Relaxed crystal structures

K2NbF7 (P21/c), relaxed in r2SCAN:
{"group": "P2_1/c", "cell": {"a": 5.773, "b": 12.662, "c": 8.508, "beta": 90.06}, "sites": [["K", "4e", 0.2622, 0.44, 0.1796], ["K", "4e", 0.2629, 0.7826, 1.0549], ["Nb", "4e", 0.2265, 0.1289, 0.2202], ["F", "4e", 0.4561, 0.2441, 0.1982], ["F", "4e", 0.036, 0.2575, 0.2067], ["F", "4e", 0.4569, 0.1074, 0.3889], ["F", "4e", 0.0338, 0.1099, 0.4087], ["F", "4e", 0.307, 0.125, -0.0008], ["F", "4e", -0.0653, 0.0767, 0.1303], ["F", "4e", 0.2919, 0.9783, 0.2089]]}

Ba4Nb3F23 (Cc), relaxed in r2SCAN:
{"group": "Cc", "cell": {"a": 12.07, "b": 17.174, "c": 10.808, "beta": 127.24}, "sites": [["Ba", "4a", 0, -0.0004, 0.1667], ["Ba", "4a", 0.5464, 0.7619, 0.2959], ["Ba", "4a", 0.8548, 0.3547, 0.4886], ["Ba", "4a", 0.5816, 0.9253, -0.0165], ["Nb", "4a", 0.9153, 0.8044, 0.353], ["Nb", "4a", 0.2839, 0.0699, 0.5867], ["Nb", "4a", 0.7513, 0.1176, 0.2596], ["F", "4a", 0.8181, 0.7408, 0.4089], ["F", "4a", 0.0616, 0.7322, 0.5186], ["F", "4a", 0.8498, 0.8561, 0.1569], ["F", "4a", 0.8782, 0.7137, 0.2273], ["F", "4a", -0.0078, 0.8665, 0.5384], ["F", "4a", 0.7488, 0.8641, 0.2882], ["F", "4a", 0.0841, 0.8394, 0.3814], ["F", "4a", 0.4437, 0.0935, 0.8153], ["F", "4a", 0.28, 0.1841, 0.6101], ["F", "4a", 0.1229, 0.9961, 0.4869], ["F", "4a", 0.29, 1.006, 0.4311], ["F", "4a", 0.4447, 0.1072, 0.595], ["F", "4a", 0.1975, 0.0836, 0.6944], ["F", "4a", 0.3738, 0.9682, 0.6936], ["F", "4a", 0.1424, 0.1159, 0.3759], ["F", "4a", 0.6247, 0.1606, 0.3025], ["F", "4a", 0.5753, 0.0536, 0.1193], ["F", "4a", 0.941, 0.1064, 0.4443], ["F", "4a", 0.8495, 0.1441, 0.1682], ["F", "4a", 0.6154, 0.1834, 0.0687], ["F", "4a", 0.75, 0.0387, 0.4031], ["F", "4a", 0.823, 0.2258, 0.3411], ["F", "4a", 0.8016, 0.0157, 0.2068]]}

Ba9Nb7F53 (P1), relaxed in r2SCAN:
{"group": "P1", "cell": {"a": 10.106, "b": 9.76, "c": 9.983, "alpha": 90.58, "beta": 89.96, "gamma": 90.02}, "sites": [["Ba", "1a", 0, 0, 0], ["Ba", "1a", 0.4815, 0.4721, -0.0351], ["Ba", "1a", 0.4975, -0.0319, 0.4821], ["Ba", "1a", -0.0324, 0.4924, 0.4773], ["Ba", "1a", 0.5113, 0.4969, 0.4912], ["Ba", "1a", 0.4693, -0.008, -0.0237], ["Ba", "1a", -0.0123, 0.4802, -0.048], ["Ba", "1a", -0.0263, -0.0216, 0.4766], ["Ba", "1a", 0.2345, 0.231, 0.2206], ["Nb", "1a", 0.2594, 0.7585, 0.6918], ["Nb", "1a", 0.7543, 0.7019, 0.2431], ["Nb", "1a", 0.713, 0.2578, 0.7467], ["Nb", "1a", 0.7637, 0.7695, 0.7648], ["Nb", "1a", 0.6957, 0.2062, 0.257], ["Nb", "1a", 0.2134, 0.2583, 0.6623], ["Nb", "1a", 0.2515, 0.688, 0.1985], ["F", "1a", 0.3896, 0.2429, 0.0311], ["F", "1a", 0.2432, 0.0052, 0.0875], ["F", "1a", 0.0749, 0.2553, 0.0312], ["F", "1a", 0.0315, 0.0786, 0.2536], ["F", "1a", 0.1523, 0.6435, 0.8035], ["F", "1a", 0.1163, 0.7064, 0.5731], ["F", "1a", 0.3822, 0.6167, 0.7441], ["F", "1a", 0.2092, 0.8845, 0.8298], ["F", "1a", 0.2308, 0.9262, 0.5797], ["F", "1a", 0.3617, 0.7183, 0.5226], ["F", "1a", 0.4278, 0.8642, 0.7247], ["F", "1a", 0.639, 0.8204, 0.1463], ["F", "1a", 0.6156, 0.7434, 0.3744], ["F", "1a", 0.8742, 0.8429, 0.1926], ["F", "1a", 0.6854, 0.5788, 0.1114], ["F", "1a", 0.7313, 0.5275, 0.3529], ["F", "1a", 0.8605, 0.7362, 0.4124], ["F", "1a", 0.9142, 0.5909, 0.2007], ["F", "1a", 0.8243, 0.1515, 0.6294], ["F", "1a", 0.8608, 0.2171, 0.8604], ["F", "1a", 0.5937, 0.1152, 0.6895], ["F", "1a", 0.7561, 0.3891, 0.6078], ["F", "1a", 0.7379, 0.4333, 0.8519], ["F", "1a", 0.6195, 0.218, 0.9127], ["F", "1a", 0.5394, 0.3603, 0.717], ["F", "1a", 0.6531, 0.6551, 0.6489], ["F", "1a", 0.6179, 0.7193, 0.8787], ["F", "1a", 0.8842, 0.6242, 0.707], ["F", "1a", 0.7245, 0.8851, 0.6119], ["F", "1a", 0.7269, 0.942, 0.8605], ["F", "1a", 0.8595, 0.7289, 0.9327], ["F", "1a", 0.9325, 0.8725, 0.7376], ["F", "1a", 0.7951, 0.3194, 0.139], ["F", "1a", 0.8423, 0.2612, 0.3683], ["F", "1a", 0.5663, 0.3452, 0.2157], ["F", "1a", 0.7356, 0.0805, 0.1156], ["F", "1a", 0.7335, 0.0337, 0.3603], ["F", "1a", 0.6021, 0.2401, 0.4326], ["F", "1a", 0.521, 0.097, 0.2389], ["F", "1a", 0.3313, 0.1403, 0.7537], ["F", "1a", 0.3376, 0.1975, 0.5177], ["F", "1a", 0.0907, 0.1216, 0.7161], ["F", "1a", 0.2616, 0.371, 0.8109], ["F", "1a", 0.2558, 0.4296, 0.5648], ["F", "1a", 0.1015, 0.2363, 0.4922], ["F", "1a", 0.0484, 0.3709, 0.701], ["F", "1a", 0.1367, 0.794, 0.3109], ["F", "1a", 0.1157, 0.7329, 0.0725], ["F", "1a", 0.3687, 0.8274, 0.2671], ["F", "1a", 0.1728, 0.5464, 0.3151], ["F", "1a", 0.2323, 0.5112, 0.0829], ["F", "1a", 0.3639, 0.7254, 0.0403], ["F", "1a", 0.4067, 0.574, 0.2497]]}

Ba4Nb3F20 (Cc), relaxed in r2SCAN:
{"group": "Cc", "cell": {"a": 11.773, "b": 17.182, "c": 10.412, "beta": 123.23}, "sites": [["Ba", "4a", 0, -0.0026, 0.1667], ["Ba", "4a", 0.5257, 0.757, 0.2543], ["Ba", "4a", 0.8518, 0.3507, 0.4865], ["Ba", "4a", 0.5709, 0.9373, 0.9537], ["Nb", "4a", 0.9303, 0.8132, 0.3575], ["Nb", "4a", 0.2829, 0.0602, 0.5889], ["Nb", "4a", 0.7301, 0.1283, 0.2171], ["F", "4a", 0.0267, 0.72, 0.4875], ["F", "4a", 0.8299, 0.9064, 0.2232], ["F", "4a", 0.8303, 0.7509, 0.1675], ["F", "4a", 1.0186, 0.8628, 0.5698], ["F", "4a", 0.7833, 0.7931, 0.3874], ["F", "4a", 0.079, 0.8516, 0.3474], ["F", "4a", 0.4276, 0.0845, 0.8098], ["F", "4a", 0.0997, 1.0045, 0.4744], ["F", "4a", 0.2753, 0.0061, 0.4134], ["F", "4a", 0.4531, 0.1045, 0.5991], ["F", "4a", 0.1856, 0.1015, 0.6879], ["F", "4a", 0.3431, 0.9478, 0.6803], ["F", "4a", 0.205, 0.1547, 0.4592], ["F", "4a", 0.6096, 0.1731, 0.2804], ["F", "4a", 0.5754, 0.049, 0.1486], ["F", "4a", 0.9217, 0.1219, 0.2721], ["F", "4a", 0.6004, 0.1894, 0.0252], ["F", "4a", 0.8015, 0.0726, 0.4208], ["F", "4a", 0.82, 0.2374, 0.2994], ["F", "4a", 0.7379, 0.0559, 0.0638]]}

ScNbF7 (P42nm), relaxed in BEEF-vdW:
{"group": "P4_2nm", "cell": {"a": 5.753, "c": 7.799}, "sites": [["Nb", "2a", 0, 0, 0], ["Sc", "2a", 0, 0, 0.4472], ["F", "2a", 0, 0, 0.7478], ["F", "4c", 0.1425, 0.1425, 0.2174], ["F", "4c", 0.253, 0.253, 0.9285], ["F", "4c", 0.2492, 0.2492, 0.522]]}

Sc2Nb2F13 (P1), relaxed in r2SCAN:
{"group": "P1", "cell": {"a": 5.642, "b": 5.675, "c": 7.751, "alpha": 88.88, "beta": 90.38, "gamma": 90.42}, "sites": [["Nb", "1a", 0, 0, 0], ["Nb", "1a", 0.4905, 0.5114, 0.4836], ["Sc", "1a", -0.0122, 0.0123, 0.4549], ["Sc", "1a", 0.4992, 0.5022, 0.975], ["F", "1a", 0.1023, 0.1786, 0.215], ["F", "1a", 0.8289, 0.8848, 0.2181], ["F", "1a", 0.0271, 0.9762, 0.7468], ["F", "1a", 0.5453, 0.4473, 0.2295], ["F", "1a", 0.4239, 0.5968, 0.7322], ["F", "1a", 0.252, 0.2552, 0.9297], ["F", "1a", 0.7777, 0.7181, 0.9368], ["F", "1a", 0.7359, 0.2358, 0.9505], ["F", "1a", 0.2653, 0.7597, 0.0395], ["F", "1a", 0.2074, 0.2909, 0.5158], ["F", "1a", 0.7781, 0.7246, 0.5177], ["F", "1a", 0.7162, 0.218, 0.5092], ["F", "1a", 0.2626, 0.7993, 0.4345]]}

Sc2Nb2F13 (P-1), relaxed in r2SCAN:
{"group": "P-1", "cell": {"a": 5.539, "b": 5.609, "c": 7.796, "alpha": 96.56, "beta": 99.94, "gamma": 90.58}, "sites": [["Sc", "2i", 0.2918, 0.2799, 0.7369], ["Nb", "2i", 0.1973, 0.2071, 0.2146], ["F", "1a", 0, 0, 0], ["F", "2i", 0.0116, 0.9337, 0.305], ["F", "2i", 0.1048, 0.5718, 0.8072], ["F", "2i", 0.2152, 0.3138, 0.4767], ["F", "2i", 0.3633, 0.2445, 0.995], ["F", "2i", 0.3966, 0.5288, 0.2634], ["F", "2i", 0.4915, 0.9825, 0.7112]]}

Sc4Nb4F27 (P-1), relaxed in r2SCAN:
{"group": "P-1", "cell": {"a": 5.671, "b": 5.586, "c": 15.72, "alpha": 98.32, "beta": 95.34, "gamma": 90.3}, "sites": [["Sc", "2i", 0.23, 0.3088, 0.365], ["Sc", "2i", 0.6789, 0.7298, 0.1314], ["Nb", "2i", 0.1726, 0.2134, 0.1057], ["Nb", "2i", 0.7369, 0.8296, 0.3932], ["F", "1a", 0, 0, 0], ["F", "2i", 0.7763, 0.0904, 0.485], ["F", "2i", -0.0338, 0.9524, 0.1497], ["F", "2i", 0.9633, 0.0675, 0.3495], ["F", "2i", -0.0066, 0.5773, 0.3854], ["F", "2i", 0.8806, 0.4382, 0.1015], ["F", "2i", 0.1784, 0.3176, 0.2359], ["F", "2i", 0.7197, 0.7337, 0.2611], ["F", "2i", 0.2864, 0.3211, 0.4927], ["F", "2i", 0.6506, 0.7474, 0.0037], ["F", "2i", 0.3801, 0.5283, 0.1327], ["F", "2i", 0.4913, 0.5541, 0.3641], ["F", "2i", 0.4542, 1.0273, 0.3512], ["F", "2i", 0.4682, 0.0194, 0.137]]}

Sc3Nb3F20 (P1), relaxed in r2SCAN:
{"group": "P1", "cell": {"a": 5.741, "b": 9.184, "c": 7.918, "alpha": 69.88, "beta": 89.41, "gamma": 72.23}, "sites": [["Nb", "1a", 0.026, 0.026, 0.056], ["Nb", "1a", 0.352, 0.328, 0.3624], ["Nb", "1a", 0.6755, 0.6343, 0.7271], ["Sc", "1a", 1.0123, 0.9835, 0.5685], ["Sc", "1a", 0.3797, 0.3402, 0.8562], ["Sc", "1a", 0.6951, 0.6761, 0.2064], ["F", "1a", -0.0516, 0.216, 0.1157], ["F", "1a", 0.9835, 0.9519, 0.3337], ["F", "1a", 0.0726, -0.0434, 0.832], ["F", "1a", 0.4037, 0.265, 0.1376], ["F", "1a", 0.2784, 0.3821, 0.5911], ["F", "1a", 0.6576, 0.7121, 0.9394], ["F", "1a", 0.6505, 0.4417, 0.6832], ["F", "1a", 0.2123, 0.1682, 0.8875], ["F", "1a", 0.2063, 0.1402, 0.4771], ["F", "1a", 0.4563, 0.5266, 0.9064], ["F", "1a", 0.4971, 0.5183, 0.2757], ["F", "1a", 0.8229, 0.8187, 0.6548], ["F", "1a", 0.8935, 0.8332, 0.1176], ["F", "1a", 0.6852, 0.1425, 0.9094], ["F", "1a", 0.7004, 0.1654, 0.5022], ["F", "1a", 1.0261, 0.4971, 0.8348], ["F", "1a", -0.0011, 0.4919, 0.2415], ["F", "1a", 0.3411, 0.7956, 0.6149], ["F", "1a", 0.371, 0.8677, 0.1616], ["F", "1a", 0.7492, 0.6691, 0.459]]}

Sc4Nb4F27 (P-1), relaxed in r2SCAN:
{"group": "P-1", "cell": {"a": 11.388, "b": 5.598, "c": 7.921, "alpha": 98.52, "beta": 95.02, "gamma": 90.47}, "sites": [["Sc", "2i", 0.137, 0.2858, 0.7234], ["Sc", "2i", 0.6374, 0.3, 0.7442], ["Nb", "2i", 0.3864, 0.8118, 0.7769], ["Nb", "2i", 0.8964, 0.8109, 0.7953], ["F", "1a", 0, 0, 0], ["F", "2i", 0.3945, 0.0779, 0.9551], ["F", "2i", 0.506, 0.0518, 0.7034], ["F", "2i", 0.9919, 0.0751, 0.7019], ["F", "2i", 0.0333, 0.5689, 0.7877], ["F", "2i", 0.5201, 0.5738, 0.7612], ["F", "2i", 0.3786, 0.7334, 0.5163], ["F", "2i", 0.8861, 0.7185, 0.5335], ["F", "2i", 0.1614, 0.2752, 0.9762], ["F", "2i", 0.6375, 0.3349, 0.9989], ["F", "2i", 0.2736, 0.5155, 0.7128], ["F", "2i", 0.773, 0.5309, 0.7328], ["F", "2i", 0.2359, -0.0152, 0.6964], ["F", "2i", 0.7572, 0.0416, 0.7672]]}

Sc4Nb4F27 (P-1), relaxed in r2SCAN:
{"group": "P-1", "cell": {"a": 5.413, "b": 11.572, "c": 7.848, "alpha": 98.34, "beta": 97.66, "gamma": 91.11}, "sites": [["Sc", "2i", 0.2905, 0.1522, 0.7462], ["Sc", "2i", 0.2933, 0.6477, 0.717], ["Nb", "2i", 0.8072, 0.9023, 0.7789], ["Nb", "2i", 0.8162, 0.4147, 0.8146], ["F", "1a", 0, 0, 0], ["F", "2i", 1.0101, 0.0313, 0.6973], ["F", "2i", 0.1037, 0.7956, 0.7432], ["F", "2i", 0.7214, 0.8783, 0.515], ["F", "2i", 0.5974, 0.745, 0.7023], ["F", "2i", 0.5269, 0.0215, 0.7769], ["F", "2i", 0.6906, 0.8421, -0.0037], ["F", "2i", 0.8312, 0.5572, 1.0174], ["F", "2i", -0.0122, 0.5443, 0.7154], ["F", "2i", 0.0105, 0.2661, 0.7692], ["F", "2i", 0.7785, 0.3731, 0.5429], ["F", "2i", 0.5289, 0.2868, 0.7359], ["F", "2i", 0.5147, 0.5097, 0.7381], ["F", "2i", 0.7336, 0.3409, 0.0256]]}

Sc4Nb4F27 (I4/mmm), relaxed in r2SCAN:
{"group": "I4/mmm", "cell": {"a": 4.076, "c": 64.32}, "sites": [["Sc", "4e", 0, 0, 0.0313], ["Sc", "4e", 0, 0, 0.0938], ["Nb", "4e", 0, 0, 0.1575], ["Nb", "4e", 0, 0, 0.2815], ["F", "2a", 0, 0, 0], ["F", "4e", 0, 0, 0.0626], ["F", "4e", 0, 0, 0.1252], ["F", "4e", 0, 0, 0.1866], ["F", "4e", 0, 0, 0.2524], ["F", "4e", 0, 0, 0.3108], ["F", "8g", 0, 0.5, 0.0313], ["F", "8g", 0, 0.5, 0.0939], ["F", "8g", 0, 0.5, 0.1547], ["F", "8g", 0, 0.5, 0.2814]]}
